Relaxed structures from a DFT study of these cases:
- a 2-atom Pt cluster on Cu(111)
- a single Pt adatom on Cu(111)
- a 3-atom Pt cluster on Cu(111)
- a 4-atom Pt cluster on Cu(111)
- a 5-atom Pt cluster on Cu(111)
- a 6-atom Pt cluster on Cu(111)

They can include metastable forms and reference structures, such as a clean host or a free molecule. Learned potentials proposed many of the starting structures, and made any amorphous part.

A slab (Cu64Pt6), relaxed in RPBE with the first 32 atoms held:
70
Lattice="10.3891 0 0 5.1946 8.9972 0 0 0 25.4805" pbc="T T F"
Cu 1.299 0.75 2.063
Cu 3.896 0.75 2.063
Cu 6.493 0.75 2.063
Cu 9.091 0.75 2.063
Cu 2.598 2.999 2.063
Cu 5.194 2.999 2.063
Cu 7.792 2.999 2.063
Cu 10.389 2.999 2.063
Cu 3.896 5.249 2.063
Cu 6.493 5.249 2.063
Cu 9.091 5.249 2.063
Cu 11.688 5.249 2.063
Cu 5.194 7.498 2.063
Cu 7.792 7.498 2.063
Cu 10.389 7.498 2.063
Cu 12.987 7.498 2.063
Cu 2.598 1.5 4.184
Cu 5.194 1.5 4.184
Cu 7.792 1.5 4.184
Cu 10.389 1.5 4.184
Cu 3.896 3.749 4.184
Cu 6.493 3.749 4.184
Cu 9.091 3.749 4.184
Cu 11.688 3.749 4.184
Cu 5.194 5.998 4.184
Cu 7.792 5.998 4.184
Cu 10.389 5.998 4.184
Cu 12.987 5.998 4.184
Cu 6.493 8.248 4.184
Cu 9.091 8.248 4.184
Cu 11.688 8.248 4.184
Cu 14.286 8.248 4.184
Cu 2.596 0 6.277
Cu 5.195 0 6.278
Cu 1.3 2.249 6.286
Cu 6.492 2.248 6.286
Cu 9.09 2.244 6.31
Cu 3.896 2.25 6.278
Cu 2.599 4.502 6.275
Cu 5.193 4.502 6.276
Cu 7.787 4.502 6.31
Cu 10.394 4.502 6.309
Cu 3.896 6.748 6.292
Cu 6.489 6.748 6.275
Cu 9.09 6.75 6.286
Cu 11.692 6.748 6.275
Cu 5.192 8.994 6.276
Cu 12.989 8.994 6.276
Cu 3.896 0.75 8.341
Cu 9.09 0.738 8.415
Cu 1.22 0.771 8.361
Cu 6.572 0.771 8.361
Cu 7.808 3.008 8.417
Cu 10.373 3.009 8.417
Cu 2.539 3.057 8.36
Cu 5.252 3.057 8.36
Cu 9.09 5.23 8.417
Cu 3.896 5.279 8.404
Cu 6.483 5.254 8.415
Cu 11.697 5.254 8.414
Cu 7.771 7.419 8.361
Cu 10.41 7.419 8.361
Cu 5.168 7.482 8.404
Cu 13.013 7.482 8.404
Pt 2.499 1.557 10.453
Pt 5.292 1.556 10.453
Pt 3.896 3.773 10.453
Pt 9.09 8.135 10.453
Pt 6.473 8.236 10.453
Pt 11.708 8.236 10.453

A slab (Cu64Pt6), relaxed in PBEsol with the first 32 atoms held:
70
Lattice="10.08 0 0 5.04 8.7295 0 0 0 24.7222" pbc="T T F"
Cu 1.26 0.728 2.002
Cu 3.78 0.728 2.002
Cu 6.3 0.728 2.002
Cu 8.82 0.728 2.002
Cu 2.52 2.91 2.002
Cu 5.04 2.91 2.002
Cu 7.56 2.91 2.002
Cu 10.08 2.91 2.002
Cu 3.78 5.093 2.002
Cu 6.3 5.093 2.002
Cu 8.82 5.093 2.002
Cu 11.34 5.093 2.002
Cu 5.04 7.275 2.002
Cu 7.56 7.275 2.002
Cu 10.08 7.275 2.002
Cu 12.6 7.275 2.002
Cu 2.52 1.455 4.06
Cu 5.04 1.455 4.06
Cu 7.56 1.455 4.06
Cu 10.08 1.455 4.06
Cu 3.78 3.637 4.06
Cu 6.3 3.637 4.06
Cu 8.82 3.637 4.06
Cu 11.34 3.637 4.06
Cu 5.04 5.819 4.06
Cu 7.56 5.819 4.06
Cu 10.08 5.819 4.06
Cu 12.6 5.819 4.06
Cu 6.3 8.002 4.06
Cu 8.82 8.002 4.06
Cu 11.34 8.002 4.06
Cu 13.861 8.002 4.06
Cu 2.519 -0.001 6.092
Cu 5.043 -0.001 6.091
Cu 3.781 2.185 6.092
Cu 6.304 2.185 6.1
Cu 8.82 2.178 6.143
Cu 11.337 2.185 6.1
Cu 5.043 4.373 6.092
Cu 7.557 4.367 6.143
Cu 10.085 4.368 6.142
Cu 12.599 4.372 6.092
Cu 3.781 6.548 6.093
Cu 6.296 6.542 6.093
Cu 8.821 6.543 6.1
Cu 11.346 6.542 6.092
Cu 12.608 8.728 6.092
Cu 15.114 8.729 6.093
Cu 1.187 0.747 8.106
Cu 3.782 0.728 8.096
Cu 6.376 0.746 8.104
Cu 2.468 2.966 8.105
Cu 5.094 2.966 8.104
Cu 3.781 5.132 8.14
Cu 7.541 7.202 8.105
Cu 10.103 7.202 8.105
Cu 5.008 7.256 8.141
Cu 12.635 7.256 8.14
Cu 8.821 0.714 8.204
Cu 7.572 2.917 8.198
Cu 10.069 2.917 8.196
Cu 6.289 5.1 8.204
Cu 8.821 5.079 8.196
Cu 11.354 5.1 8.204
Pt 3.783 3.699 10.147
Pt 6.25 7.973 10.147
Pt 11.395 7.974 10.147
Pt 2.417 1.517 10.16
Pt 5.15 1.518 10.159
Pt 8.823 7.882 10.16

A slab (Cu64Pt6), relaxed in RPBE with the first 32 atoms held:
70
Lattice="10.3891 0 0 5.1946 8.9972 0 0 0 25.4805" pbc="T T F"
Cu 1.299 0.75 2.063
Cu 3.896 0.75 2.063
Cu 6.493 0.75 2.063
Cu 9.091 0.75 2.063
Cu 2.598 2.999 2.063
Cu 5.194 2.999 2.063
Cu 7.792 2.999 2.063
Cu 10.389 2.999 2.063
Cu 3.896 5.249 2.063
Cu 6.493 5.249 2.063
Cu 9.091 5.249 2.063
Cu 11.688 5.249 2.063
Cu 5.194 7.498 2.063
Cu 7.792 7.498 2.063
Cu 10.389 7.498 2.063
Cu 12.987 7.498 2.063
Cu 2.598 1.5 4.184
Cu 5.194 1.5 4.184
Cu 7.792 1.5 4.184
Cu 10.389 1.5 4.184
Cu 3.896 3.749 4.184
Cu 6.493 3.749 4.184
Cu 9.091 3.749 4.184
Cu 11.688 3.749 4.184
Cu 5.194 5.998 4.184
Cu 7.792 5.998 4.184
Cu 10.389 5.998 4.184
Cu 12.987 5.998 4.184
Cu 6.493 8.248 4.184
Cu 9.091 8.248 4.184
Cu 11.688 8.248 4.184
Cu 14.286 8.248 4.184
Cu 1.284 2.206 6.2
Cu 3.955 2.238 6.25
Cu 2.601 4.502 6.214
Cu 2.622 0.017 6.346
Cu 5.189 0.037 6.28
Cu 9.065 2.229 6.276
Cu 6.539 2.269 6.304
Cu 5.239 4.491 6.252
Cu 7.819 4.508 6.344
Cu 10.392 4.5 6.277
Cu 9.066 6.758 6.292
Cu 11.655 6.755 6.29
Cu 14.255 6.755 6.309
Cu 12.97 8.988 6.31
Cu 15.56 8.969 6.316
Cu 6.455 6.762 6.363
Cu 2.583 2.937 8.137
Cu 10.41 2.886 8.238
Cu 3.994 5.157 8.265
Cu 11.794 5.171 8.33
Cu 1.225 0.588 8.408
Cu 6.473 0.809 8.404
Cu 5.313 2.98 8.401
Cu 7.744 7.501 8.442
Cu 10.254 7.701 8.354
Cu 9.047 0.735 8.471
Cu 6.527 5.242 8.468
Cu 9.125 5.365 8.457
Cu 12.83 7.576 8.458
Cu 7.886 3.054 8.589
Cu 5.034 7.424 8.617
Cu 3.807 0.88 8.752
Pt 1.449 2.213 10.284
Pt 3.756 3.518 10.289
Pt 10.856 6.315 10.309
Pt 9.682 3.857 10.425
Pt 13.596 6.189 10.396
Pt 12.05 4.424 11.731

A slab (Cu64Pt6), relaxed in PBEsol with the first 32 atoms held:
70
Lattice="10.08 0 0 5.04 8.7295 0 0 0 24.7222" pbc="T T F"
Cu 1.26 0.728 2.002
Cu 3.78 0.728 2.002
Cu 6.3 0.728 2.002
Cu 8.82 0.728 2.002
Cu 2.52 2.91 2.002
Cu 5.04 2.91 2.002
Cu 7.56 2.91 2.002
Cu 10.08 2.91 2.002
Cu 3.78 5.093 2.002
Cu 6.3 5.093 2.002
Cu 8.82 5.093 2.002
Cu 11.34 5.093 2.002
Cu 5.04 7.275 2.002
Cu 7.56 7.275 2.002
Cu 10.08 7.275 2.002
Cu 12.6 7.275 2.002
Cu 2.52 1.455 4.06
Cu 5.04 1.455 4.06
Cu 7.56 1.455 4.06
Cu 10.08 1.455 4.06
Cu 3.78 3.637 4.06
Cu 6.3 3.637 4.06
Cu 8.82 3.637 4.06
Cu 11.34 3.637 4.06
Cu 5.04 5.819 4.06
Cu 7.56 5.819 4.06
Cu 10.08 5.819 4.06
Cu 12.6 5.819 4.06
Cu 6.3 8.002 4.06
Cu 8.82 8.002 4.06
Cu 11.34 8.002 4.06
Cu 13.861 8.002 4.06
Cu 1.248 2.133 6.02
Cu 12.595 4.368 6.038
Cu 5.04 0.046 6.087
Cu 3.834 2.173 6.075
Cu 6.346 2.198 6.115
Cu 8.794 2.16 6.099
Cu 5.082 4.359 6.069
Cu 10.08 4.365 6.097
Cu 8.791 6.557 6.101
Cu 11.305 6.552 6.109
Cu 13.83 6.555 6.127
Cu 12.584 8.724 6.131
Cu 15.091 8.7 6.125
Cu 2.552 0.01 6.161
Cu 7.58 4.373 6.164
Cu 6.265 6.559 6.186
Cu 2.501 2.853 7.911
Cu 10.108 2.8 7.998
Cu 3.865 5.002 8.02
Cu 1.189 0.556 8.134
Cu 5.161 2.889 8.138
Cu 11.428 5.018 8.115
Cu 9.941 7.487 8.077
Cu 8.786 0.712 8.245
Cu 6.282 0.785 8.176
Cu 6.327 5.083 8.246
Cu 8.854 5.21 8.193
Cu 7.516 7.275 8.22
Cu 12.443 7.35 8.201
Cu 7.647 2.957 8.327
Cu 4.893 7.204 8.36
Cu 3.69 0.855 8.515
Pt 1.411 2.085 10.005
Pt 3.669 3.4 10.004
Pt 10.515 6.201 10.027
Pt 9.4 3.759 10.117
Pt 13.212 6.027 10.1
Pt 11.686 4.295 11.364
